Relaxed structures from a DFT study of a neutral C atom on Si's site in H-covered Si(001)-2×1

They can include metastable forms and reference structures, such as a clean host or a free molecule. Learned potentials proposed many of the starting structures, and made any amorphous part.

A slab (CH48Si223), relaxed in r2SCAN+rVV10 with the first 64 atoms held:
272
Lattice="15.3748 0 0 0 15.3748 0 0 0 32.5" pbc="T T F"
H 1.133 1.922 6
H 2.711 1.922 6
H 4.977 1.922 6
H 6.554 1.922 6
H 8.82 1.922 6
H 10.398 1.922 6
H 12.664 1.922 6
H 14.242 1.922 6
H 1.133 5.766 6
H 2.711 5.766 6
H 4.977 5.766 6
H 6.554 5.766 6
H 8.82 5.766 6
H 10.398 5.766 6
H 12.664 5.766 6
H 14.242 5.766 6
H 1.133 9.609 6
H 2.711 9.609 6
H 4.977 9.609 6
H 6.554 9.609 6
H 8.82 9.609 6
H 10.398 9.609 6
H 12.664 9.609 6
H 14.242 9.609 6
H 1.133 13.453 6
H 2.711 13.453 6
H 4.977 13.453 6
H 6.554 13.453 6
H 8.82 13.453 6
H 10.398 13.453 6
H 12.664 13.453 6
H 14.242 13.453 6
Si 0 1.922 6.968
Si 3.844 1.922 6.968
Si 7.687 1.922 6.968
Si 11.531 1.922 6.968
Si 0 5.766 6.968
Si 3.844 5.766 6.968
Si 7.687 5.766 6.968
Si 11.531 5.766 6.968
Si 0 9.609 6.968
Si 3.844 9.609 6.968
Si 7.687 9.609 6.968
Si 11.531 9.609 6.968
Si 0 13.453 6.968
Si 3.844 13.453 6.968
Si 7.687 13.453 6.968
Si 11.531 13.453 6.968
Si 0 0 8.327
Si 3.844 0 8.327
Si 7.687 0 8.327
Si 11.531 0 8.327
Si 0 3.844 8.327
Si 3.844 3.844 8.327
Si 7.687 3.844 8.327
Si 11.531 3.844 8.327
Si 0 7.687 8.327
Si 3.844 7.687 8.327
Si 7.687 7.687 8.327
Si 11.531 7.687 8.327
Si 0 11.531 8.327
Si 3.844 11.531 8.327
Si 7.687 11.531 8.327
Si 11.531 11.531 8.327
Si 5.766 -0.001 9.687
Si 9.609 -0.001 9.681
Si 13.453 -0.001 9.687
Si 1.922 3.843 9.682
Si 5.766 3.843 9.687
Si 9.609 3.843 9.68
Si 13.453 3.843 9.687
Si 1.922 7.688 9.682
Si 5.766 7.688 9.687
Si 9.609 7.688 9.68
Si 13.453 7.688 9.687
Si 1.922 11.535 9.684
Si 5.766 11.532 9.687
Si 9.609 11.532 9.681
Si 13.453 11.532 9.687
Si 1.922 15.371 9.684
Si 1.922 1.919 11.037
Si 5.767 1.921 11.046
Si 9.609 1.921 11.035
Si 13.452 1.921 11.046
Si 1.922 5.766 11.038
Si 5.766 5.766 11.046
Si 9.609 5.766 11.035
Si 13.452 5.765 11.046
Si 1.922 9.613 11.037
Si 5.767 9.61 11.046
Si 9.609 9.61 11.035
Si 13.452 9.61 11.046
Si 5.767 13.453 11.048
Si 9.609 13.453 11.039
Si 13.451 13.453 11.048
Si 1.922 13.453 11.051
Si 0.005 1.919 12.399
Si 3.839 1.919 12.399
Si 7.695 1.921 12.399
Si 11.524 1.921 12.399
Si 0.005 5.765 12.4
Si 3.839 5.766 12.4
Si 7.695 5.765 12.399
Si 11.524 5.766 12.399
Si 0.005 9.612 12.399
Si 3.839 9.613 12.399
Si 7.695 9.61 12.399
Si 11.524 9.61 12.399
Si 3.847 13.453 12.411
Si 7.694 13.453 12.404
Si 11.525 13.453 12.404
Si 15.372 13.453 12.411
Si 0 0.004 13.768
Si 3.844 0.004 13.768
Si 7.699 0.001 13.761
Si 11.52 0.002 13.761
Si 0.009 3.84 13.755
Si 3.835 3.841 13.755
Si 7.699 3.843 13.756
Si 11.52 3.843 13.756
Si 0.009 7.691 13.755
Si 3.835 7.691 13.755
Si 7.699 7.688 13.756
Si 11.52 7.688 13.756
Si 0 11.527 13.768
Si 3.844 11.528 13.768
Si 7.699 11.529 13.761
Si 11.519 11.53 13.761
Si 5.779 0.011 15.113
Si 9.609 0.001 15.142
Si 13.44 0.01 15.113
Si 1.922 3.841 15.131
Si 5.767 3.841 15.092
Si 9.609 3.844 15.138
Si 13.451 3.841 15.092
Si 1.922 7.691 15.131
Si 5.767 7.69 15.092
Si 9.609 7.687 15.138
Si 13.451 7.69 15.092
Si 1.922 11.535 15.133
Si 5.779 11.521 15.113
Si 9.609 11.531 15.142
Si 13.44 11.521 15.113
Si 1.922 15.371 15.133
Si 5.761 5.766 16.43
Si 13.458 5.766 16.43
Si 1.922 1.916 16.495
Si 5.787 1.939 16.469
Si 9.61 1.924 16.509
Si 13.432 1.939 16.469
Si 1.922 5.766 16.491
Si 9.609 5.766 16.504
Si 1.922 9.615 16.495
Si 5.787 9.592 16.469
Si 9.609 9.607 16.509
Si 13.432 9.592 16.469
Si 1.922 13.453 16.504
Si 5.774 13.453 16.45
Si 9.61 13.453 16.509
Si 13.445 13.453 16.451
Si 3.874 1.918 17.824
Si 15.345 1.918 17.824
Si 3.873 5.765 17.817
Si 7.645 5.766 17.819
Si 11.574 5.765 17.819
Si 15.346 5.766 17.817
Si 3.874 9.613 17.824
Si 15.345 9.613 17.824
Si 3.879 13.453 17.83
Si 7.661 13.453 17.843
Si 11.558 13.453 17.844
Si 15.34 13.453 17.83
Si 7.685 1.948 17.87
Si 11.534 1.948 17.87
Si 7.685 9.583 17.87
Si 11.534 9.583 17.87
Si 3.893 -0.001 19.188
Si 7.646 0.007 19.199
Si 11.573 0.006 19.199
Si 15.326 -0.001 19.188
Si 3.881 3.841 19.17
Si 15.338 3.841 19.17
Si 7.681 3.89 19.231
Si 11.538 3.89 19.232
Si 7.681 7.641 19.232
Si 11.538 7.641 19.232
Si 3.881 7.69 19.17
Si 15.338 7.69 19.17
Si 3.893 11.532 19.188
Si 7.646 11.525 19.199
Si 11.573 11.524 19.199
Si 15.326 11.532 19.187
Si 1.922 -0.001 20.444
Si 1.922 3.847 20.442
Si 1.922 7.684 20.442
Si 1.922 11.532 20.444
Si 9.609 0.048 20.462
Si 9.609 11.483 20.462
Si 5.765 0.001 20.645
Si 13.454 0.001 20.645
Si 5.756 3.838 20.606
Si 13.463 3.838 20.607
Si 9.61 4.119 20.586
Si 9.609 7.412 20.586
Si 5.756 7.693 20.606
Si 13.463 7.693 20.606
Si 5.765 11.53 20.645
Si 13.454 11.53 20.645
C 9.61 5.765 21.665
Si 1.922 1.923 21.76
Si 9.61 2.032 21.759
Si 1.922 5.766 21.77
Si 9.609 9.499 21.759
Si 1.922 9.608 21.76
Si 1.922 13.453 21.766
Si 9.609 13.453 21.771
Si 5.763 1.931 22.027
Si 13.456 1.931 22.027
Si 5.834 5.766 21.96
Si 13.385 5.766 21.96
Si 5.763 9.601 22.027
Si 13.456 9.6 22.027
Si 5.767 13.453 22.042
Si 13.452 13.453 22.042
Si 8.065 5.766 22.904
Si 11.155 5.766 22.904
Si 0.114 1.926 23.261
Si 3.731 1.926 23.261
Si 7.796 1.933 23.256
Si 11.423 1.933 23.255
Si 0.06 5.766 23.252
Si 3.785 5.766 23.252
Si 0.114 9.605 23.261
Si 3.73 9.605 23.261
Si 7.796 9.598 23.255
Si 11.423 9.598 23.256
Si 0.114 13.453 23.269
Si 3.731 13.453 23.269
Si 7.801 13.453 23.275
Si 11.418 13.453 23.275
Si 8.421 3.917 24.335
Si 10.799 3.917 24.335
Si 8.421 7.615 24.336
Si 10.799 7.615 24.336
Si 0.719 0.004 24.484
Si 3.126 0.004 24.484
Si 8.407 0.013 24.481
Si 10.812 0.013 24.482
Si 0.716 3.856 24.472
Si 3.129 3.856 24.472
Si 0.716 7.675 24.472
Si 3.129 7.675 24.471
Si 0.719 11.527 24.484
Si 3.126 11.527 24.484
Si 8.407 11.518 24.481
Si 10.812 11.518 24.481
H 7.81 4.18 25.671
H 11.41 4.181 25.67
H 7.809 7.352 25.671
H 11.41 7.352 25.671
H 0.182 0.008 25.878
H 3.662 0.008 25.877
H 7.872 0.021 25.875
H 11.347 0.022 25.875
H 0.193 3.848 25.871
H 3.651 3.848 25.871
H 0.194 7.683 25.871
H 3.651 7.684 25.87
H 0.183 11.523 25.878
H 3.663 11.523 25.877
H 7.871 11.509 25.875
H 11.348 11.51 25.875

A slab (CH48Si223), relaxed in r2SCAN+rVV10 with the first 64 atoms held:
272
Lattice="15.3748 0 0 0 15.3748 0 0 0 32.5" pbc="T T F"
H 1.133 1.922 6
H 2.711 1.922 6
H 4.977 1.922 6
H 6.554 1.922 6
H 8.82 1.922 6
H 10.398 1.922 6
H 12.664 1.922 6
H 14.242 1.922 6
H 1.133 5.766 6
H 2.711 5.766 6
H 4.977 5.766 6
H 6.554 5.766 6
H 8.82 5.766 6
H 10.398 5.766 6
H 12.664 5.766 6
H 14.242 5.766 6
H 1.133 9.609 6
H 2.711 9.609 6
H 4.977 9.609 6
H 6.554 9.609 6
H 8.82 9.609 6
H 10.398 9.609 6
H 12.664 9.609 6
H 14.242 9.609 6
H 1.133 13.453 6
H 2.711 13.453 6
H 4.977 13.453 6
H 6.554 13.453 6
H 8.82 13.453 6
H 10.398 13.453 6
H 12.664 13.453 6
H 14.242 13.453 6
Si 0 1.922 6.968
Si 3.844 1.922 6.968
Si 7.687 1.922 6.968
Si 11.531 1.922 6.968
Si 0 5.766 6.968
Si 3.844 5.766 6.968
Si 7.687 5.766 6.968
Si 11.531 5.766 6.968
Si 0 9.609 6.968
Si 3.844 9.609 6.968
Si 7.687 9.609 6.968
Si 11.531 9.609 6.968
Si 0 13.453 6.968
Si 3.844 13.453 6.968
Si 7.687 13.453 6.968
Si 11.531 13.453 6.968
Si 0 0 8.327
Si 3.844 0 8.327
Si 7.687 0 8.327
Si 11.531 0 8.327
Si 0 3.844 8.327
Si 3.844 3.844 8.327
Si 7.687 3.844 8.327
Si 11.531 3.844 8.327
Si 0 7.687 8.327
Si 3.844 7.687 8.327
Si 7.687 7.687 8.327
Si 11.531 7.687 8.327
Si 0 11.531 8.327
Si 3.844 11.531 8.327
Si 7.687 11.531 8.327
Si 11.531 11.531 8.327
Si 1.921 0 9.681
Si 5.766 0 9.689
Si 9.61 0 9.681
Si 13.453 0 9.697
Si 1.922 3.845 9.679
Si 5.766 3.844 9.687
Si 9.609 3.845 9.679
Si 13.453 3.845 9.688
Si 1.922 7.687 9.679
Si 5.766 7.687 9.687
Si 9.609 7.687 9.679
Si 13.453 7.687 9.689
Si 1.922 11.53 9.679
Si 5.766 11.531 9.687
Si 9.609 11.53 9.679
Si 13.453 11.53 9.688
Si 1.92 1.923 11.034
Si 5.766 1.924 11.048
Si 9.611 1.923 11.034
Si 1.922 5.766 11.034
Si 5.766 5.766 11.047
Si 9.61 5.766 11.034
Si 1.922 9.609 11.034
Si 5.766 9.609 11.047
Si 9.61 9.609 11.034
Si 1.92 13.451 11.034
Si 5.766 13.451 11.048
Si 9.611 13.451 11.034
Si 13.453 1.93 11.058
Si 13.453 5.766 11.051
Si 13.453 9.609 11.051
Si 13.453 13.445 11.058
Si 0.013 1.931 12.408
Si 3.834 1.925 12.398
Si 7.698 1.924 12.398
Si 11.519 1.931 12.408
Si 0.01 5.767 12.402
Si 3.836 5.767 12.398
Si 7.696 5.766 12.398
Si 11.522 5.767 12.402
Si 0.01 9.608 12.402
Si 3.836 9.608 12.398
Si 7.696 9.608 12.398
Si 11.522 9.608 12.402
Si 0.013 13.443 12.408
Si 11.519 13.444 12.408
Si 3.834 13.45 12.398
Si 7.697 13.45 12.398
Si 0.011 0 13.752
Si 3.829 0 13.75
Si 7.702 0 13.75
Si 11.521 0 13.752
Si 3.83 3.847 13.758
Si 7.701 3.846 13.758
Si 0.023 3.856 13.774
Si 11.508 3.856 13.774
Si 0.015 7.687 13.761
Si 3.833 7.688 13.757
Si 7.698 7.687 13.757
Si 11.517 7.688 13.761
Si 0.023 11.519 13.774
Si 3.83 11.529 13.758
Si 7.701 11.528 13.758
Si 11.508 11.519 13.774
Si 1.919 0 15.131
Si 5.766 0 15.077
Si 9.612 0 15.131
Si 13.453 0 15.087
Si 5.766 3.844 15.084
Si 13.453 3.847 15.092
Si 1.926 7.687 15.145
Si 5.766 7.687 15.091
Si 9.605 7.687 15.145
Si 13.453 7.687 15.089
Si 5.766 11.531 15.084
Si 13.453 11.528 15.092
Si 1.938 3.865 15.166
Si 9.593 3.865 15.166
Si 1.938 11.51 15.166
Si 9.593 11.51 15.166
Si 5.766 1.92 16.424
Si 13.453 1.921 16.435
Si 5.766 5.762 16.434
Si 13.453 5.768 16.438
Si 5.766 9.613 16.434
Si 13.453 9.606 16.438
Si 5.766 13.455 16.424
Si 13.453 13.454 16.435
Si 1.917 1.921 16.501
Si 9.614 1.921 16.501
Si 1.952 5.796 16.548
Si 9.58 5.796 16.548
Si 1.952 9.578 16.548
Si 9.58 9.578 16.548
Si 1.917 13.454 16.501
Si 9.614 13.454 16.501
Si 3.877 1.92 17.81
Si 7.654 1.92 17.81
Si 11.57 1.919 17.829
Si 15.336 1.919 17.829
Si 11.565 5.767 17.829
Si 15.341 5.767 17.829
Si 11.565 9.607 17.829
Si 15.341 9.608 17.829
Si 3.877 13.455 17.81
Si 7.654 13.455 17.81
Si 11.57 13.456 17.829
Si 15.336 13.456 17.829
Si 3.931 5.811 17.884
Si 7.601 5.811 17.884
Si 3.931 9.563 17.884
Si 7.601 9.564 17.884
Si 3.889 0 19.164
Si 7.642 0 19.164
Si 11.59 0 19.194
Si 15.316 0 19.194
Si 3.895 3.842 19.159
Si 7.637 3.842 19.159
Si 11.583 3.842 19.184
Si 15.323 3.842 19.184
Si 11.547 7.687 19.179
Si 15.359 7.687 19.179
Si 3.895 11.532 19.159
Si 7.637 11.532 19.159
Si 11.583 11.533 19.184
Si 15.323 11.533 19.184
Si 4.152 7.687 19.351
Si 7.379 7.687 19.351
Si 1.923 0 20.428
Si 9.608 0 20.428
Si 1.927 3.846 20.424
Si 9.604 3.846 20.424
Si 2.008 7.687 20.404
Si 9.523 7.688 20.404
Si 1.927 11.529 20.424
Si 9.604 11.529 20.424
Si 5.766 0 20.602
Si 13.453 3.842 20.647
Si 5.766 3.926 20.595
C 5.766 7.688 20.572
Si 13.453 7.687 20.642
Si 5.766 11.449 20.595
Si 13.453 11.533 20.647
Si 13.453 0 20.673
Si 1.928 1.923 21.745
Si 9.604 1.923 21.746
Si 1.913 5.781 21.724
Si 9.618 5.781 21.724
Si 1.913 9.594 21.724
Si 9.619 9.594 21.724
Si 1.928 13.452 21.746
Si 9.604 13.452 21.745
Si 5.765 6.048 21.758
Si 5.766 9.327 21.758
Si 5.766 1.957 21.984
Si 13.453 5.765 22.04
Si 13.453 9.61 22.04
Si 5.766 13.418 21.984
Si 13.453 1.934 22.066
Si 13.453 13.441 22.066
Si 3.787 5.836 23.124
Si 7.744 5.836 23.124
Si 3.787 9.539 23.124
Si 7.745 9.539 23.124
Si 3.755 1.922 23.223
Si 7.776 1.922 23.223
Si 0.126 5.774 23.248
Si 11.405 5.774 23.248
Si 0.126 9.601 23.248
Si 11.405 9.601 23.248
Si 3.755 13.453 23.224
Si 7.776 13.453 23.223
Si 0.141 1.933 23.275
Si 11.391 1.934 23.275
Si 0.141 13.441 23.275
Si 11.391 13.441 23.275
Si 3.23 3.899 24.375
Si 8.301 3.899 24.375
Si 3.144 7.688 24.418
Si 8.387 7.687 24.419
Si 3.23 11.476 24.376
Si 8.301 11.476 24.375
Si 0.755 0 24.48
Si 3.162 0 24.459
Si 8.369 0 24.459
Si 10.776 0 24.48
Si 0.812 3.871 24.453
Si 10.719 3.871 24.453
Si 0.745 7.687 24.466
Si 10.787 7.688 24.466
Si 0.812 11.504 24.453
Si 10.719 11.504 24.453
H 3.714 0 25.846
H 7.817 0 25.846
H 3.789 3.938 25.76
H 7.742 3.938 25.76
H 3.727 7.688 25.793
H 7.804 7.687 25.793
H 3.789 11.438 25.76
H 7.742 11.437 25.76
H 0.237 0 25.88
H 11.295 0 25.88
H 0.337 3.884 25.869
H 11.194 3.885 25.869
H 0.223 7.688 25.865
H 11.308 7.688 25.865
H 0.337 11.491 25.869
H 11.194 11.49 25.869

A slab (CH48Si223), relaxed in r2SCAN+rVV10 with the first 64 atoms held:
272
Lattice="15.3748 0 0 0 15.3748 0 0 0 32.5" pbc="T T F"
H 1.133 1.922 6
H 2.711 1.922 6
H 4.977 1.922 6
H 6.554 1.922 6
H 8.82 1.922 6
H 10.398 1.922 6
H 12.664 1.922 6
H 14.242 1.922 6
H 1.133 5.766 6
H 2.711 5.766 6
H 4.977 5.766 6
H 6.554 5.766 6
H 8.82 5.766 6
H 10.398 5.766 6
H 12.664 5.766 6
H 14.242 5.766 6
H 1.133 9.609 6
H 2.711 9.609 6
H 4.977 9.609 6
H 6.554 9.609 6
H 8.82 9.609 6
H 10.398 9.609 6
H 12.664 9.609 6
H 14.242 9.609 6
H 1.133 13.453 6
H 2.711 13.453 6
H 4.977 13.453 6
H 6.554 13.453 6
H 8.82 13.453 6
H 10.398 13.453 6
H 12.664 13.453 6
H 14.242 13.453 6
Si 0 1.922 6.968
Si 3.844 1.922 6.968
Si 7.687 1.922 6.968
Si 11.531 1.922 6.968
Si 0 5.766 6.968
Si 3.844 5.766 6.968
Si 7.687 5.766 6.968
Si 11.531 5.766 6.968
Si 0 9.609 6.968
Si 3.844 9.609 6.968
Si 7.687 9.609 6.968
Si 11.531 9.609 6.968
Si 0 13.453 6.968
Si 3.844 13.453 6.968
Si 7.687 13.453 6.968
Si 11.531 13.453 6.968
Si 0 0 8.327
Si 3.844 0 8.327
Si 7.687 0 8.327
Si 11.531 0 8.327
Si 0 3.844 8.327
Si 3.844 3.844 8.327
Si 7.687 3.844 8.327
Si 11.531 3.844 8.327
Si 0 7.687 8.327
Si 3.844 7.687 8.327
Si 7.687 7.687 8.327
Si 11.531 7.687 8.327
Si 0 11.531 8.327
Si 3.844 11.531 8.327
Si 7.687 11.531 8.327
Si 11.531 11.531 8.327
Si 1.922 0 9.692
Si 5.765 0 9.687
Si 9.609 0 9.681
Si 13.454 0 9.687
Si 1.922 3.845 9.682
Si 5.766 3.844 9.686
Si 9.609 3.844 9.679
Si 13.453 3.844 9.686
Si 1.922 7.687 9.683
Si 5.766 7.688 9.686
Si 9.609 7.687 9.679
Si 13.453 7.687 9.686
Si 1.922 11.53 9.682
Si 5.766 11.531 9.686
Si 9.609 11.531 9.679
Si 13.453 11.531 9.686
Si 1.922 1.93 11.048
Si 5.764 1.923 11.046
Si 9.609 1.924 11.036
Si 13.454 1.923 11.046
Si 1.922 5.766 11.04
Si 5.766 5.766 11.046
Si 9.609 5.766 11.034
Si 13.453 5.766 11.046
Si 1.922 9.609 11.04
Si 5.766 9.609 11.046
Si 9.609 9.609 11.034
Si 13.453 9.609 11.046
Si 1.922 13.445 11.048
Si 5.764 13.452 11.046
Si 9.609 13.451 11.036
Si 13.454 13.452 11.046
Si 0 1.931 12.409
Si 3.844 1.931 12.409
Si 7.692 1.923 12.397
Si 11.526 1.924 12.397
Si 0.004 5.766 12.401
Si 3.84 5.767 12.401
Si 7.695 5.766 12.397
Si 11.524 5.767 12.397
Si 0.004 9.608 12.401
Si 3.84 9.609 12.401
Si 7.695 9.608 12.397
Si 11.524 9.609 12.397
Si 0 13.444 12.409
Si 3.844 13.444 12.409
Si 7.692 13.451 12.397
Si 11.526 13.451 12.397
Si 0.009 0 13.755
Si 3.834 0 13.755
Si 7.697 0 13.751
Si 11.521 0 13.751
Si 7.697 3.845 13.755
Si 11.522 3.846 13.756
Si 3.848 3.857 13.774
Si 15.371 3.856 13.774
Si 0.006 7.687 13.76
Si 3.838 7.688 13.76
Si 7.701 7.687 13.756
Si 11.518 7.688 13.756
Si 3.848 11.519 13.774
Si 7.697 11.529 13.756
Si 11.522 11.53 13.756
Si 15.371 11.518 13.774
Si 1.922 0 15.133
Si 5.767 0 15.088
Si 9.609 0 15.128
Si 13.452 0 15.088
Si 1.922 3.847 15.135
Si 9.609 3.84 15.128
Si 5.786 3.867 15.12
Si 13.433 3.867 15.12
Si 1.922 7.687 15.132
Si 5.772 7.688 15.097
Si 9.609 7.687 15.138
Si 13.446 7.687 15.097
Si 1.922 11.528 15.135
Si 5.786 11.508 15.12
Si 9.609 11.535 15.128
Si 13.433 11.508 15.12
Si 5.768 1.923 16.437
Si 13.451 1.923 16.437
Si 5.768 13.452 16.437
Si 13.451 13.452 16.437
Si 1.922 1.923 16.497
Si 9.609 1.92 16.495
Si 1.922 5.769 16.499
Si 5.8 5.799 16.483
Si 9.609 5.757 16.495
Si 13.419 5.799 16.483
Si 1.922 9.606 16.499
Si 5.8 9.576 16.483
Si 9.609 9.618 16.495
Si 13.419 9.576 16.483
Si 1.922 13.452 16.498
Si 9.609 13.455 16.495
Si 3.877 1.923 17.822
Si 7.656 1.92 17.822
Si 11.563 1.92 17.822
Si 15.342 1.924 17.822
Si 3.879 5.77 17.824
Si 15.34 5.77 17.824
Si 3.879 9.605 17.824
Si 15.34 9.605 17.824
Si 3.877 13.451 17.822
Si 7.656 13.455 17.822
Si 11.563 13.455 17.822
Si 15.342 13.452 17.822
Si 7.709 5.807 17.884
Si 11.51 5.807 17.884
Si 7.709 9.568 17.884
Si 11.51 9.568 17.884
Si 3.89 0 19.176
Si 7.64 0 19.179
Si 11.579 0 19.179
Si 15.328 0 19.176
Si 3.892 3.846 19.178
Si 7.644 3.844 19.171
Si 11.575 3.844 19.172
Si 15.327 3.846 19.178
Si 3.925 7.687 19.175
Si 15.294 7.688 19.175
Si 3.892 11.529 19.178
Si 7.644 11.531 19.171
Si 11.575 11.53 19.172
Si 15.327 11.529 19.178
Si 7.928 7.687 19.344
Si 11.291 7.687 19.344
Si 1.922 0 20.435
Si 9.609 0 20.432
Si 1.922 3.846 20.436
Si 9.609 3.939 20.422
Si 1.922 7.687 20.435
C 9.609 7.688 20.414
Si 9.609 11.436 20.422
Si 1.922 11.529 20.436
Si 5.762 0 20.628
Si 13.457 0 20.628
Si 5.768 3.85 20.626
Si 13.451 3.85 20.626
Si 5.85 7.688 20.604
Si 13.369 7.687 20.604
Si 5.768 11.525 20.626
Si 13.451 11.525 20.626
Si 9.609 6.052 21.533
Si 9.61 9.323 21.534
Si 9.609 1.967 21.738
Si 9.609 13.408 21.738
Si 1.922 1.923 21.755
Si 1.922 5.768 21.758
Si 1.922 9.607 21.758
Si 1.922 13.452 21.755
Si 5.762 1.925 22.018
Si 13.457 1.925 22.018
Si 5.757 5.785 22.003
Si 13.461 5.785 22.003
Si 5.757 9.59 22.003
Si 13.462 9.59 22.003
Si 5.762 13.45 22.018
Si 13.457 13.45 22.018
Si 7.84 5.841 23.113
Si 11.379 5.841 23.113
Si 7.84 9.534 23.113
Si 11.379 9.534 23.113
Si 7.798 1.929 23.236
Si 11.421 1.929 23.236
Si 7.798 13.446 23.236
Si 11.421 13.446 23.236
Si 0.112 1.923 23.255
Si 3.732 1.923 23.255
Si 0.109 5.771 23.255
Si 3.735 5.771 23.255
Si 0.109 9.604 23.255
Si 3.735 9.604 23.255
Si 0.112 13.452 23.255
Si 3.732 13.452 23.255
Si 8.416 3.911 24.342
Si 10.803 3.911 24.342
Si 8.416 11.464 24.342
Si 10.803 11.464 24.342
Si 8.408 7.687 24.446
Si 10.811 7.687 24.446
Si 0.719 0 24.474
Si 3.125 0 24.474
Si 8.408 0 24.457
Si 10.811 0 24.457
Si 0.718 3.847 24.472
Si 3.126 3.847 24.472
Si 0.719 7.687 24.479
Si 3.125 7.688 24.479
Si 0.718 11.528 24.472
Si 3.126 11.528 24.472
H 7.87 4.044 25.725
H 11.35 4.045 25.725
H 7.869 11.33 25.725
H 11.35 11.33 25.725
H 7.871 0 25.85
H 7.829 7.687 25.822
H 11.39 7.687 25.822
H 0.182 0 25.868
H 3.662 0 25.867
H 11.348 0 25.85
H 0.183 3.847 25.866
H 3.661 3.848 25.866
H 0.181 7.687 25.872
H 3.664 7.688 25.871
H 0.184 11.527 25.866
H 3.662 11.527 25.866
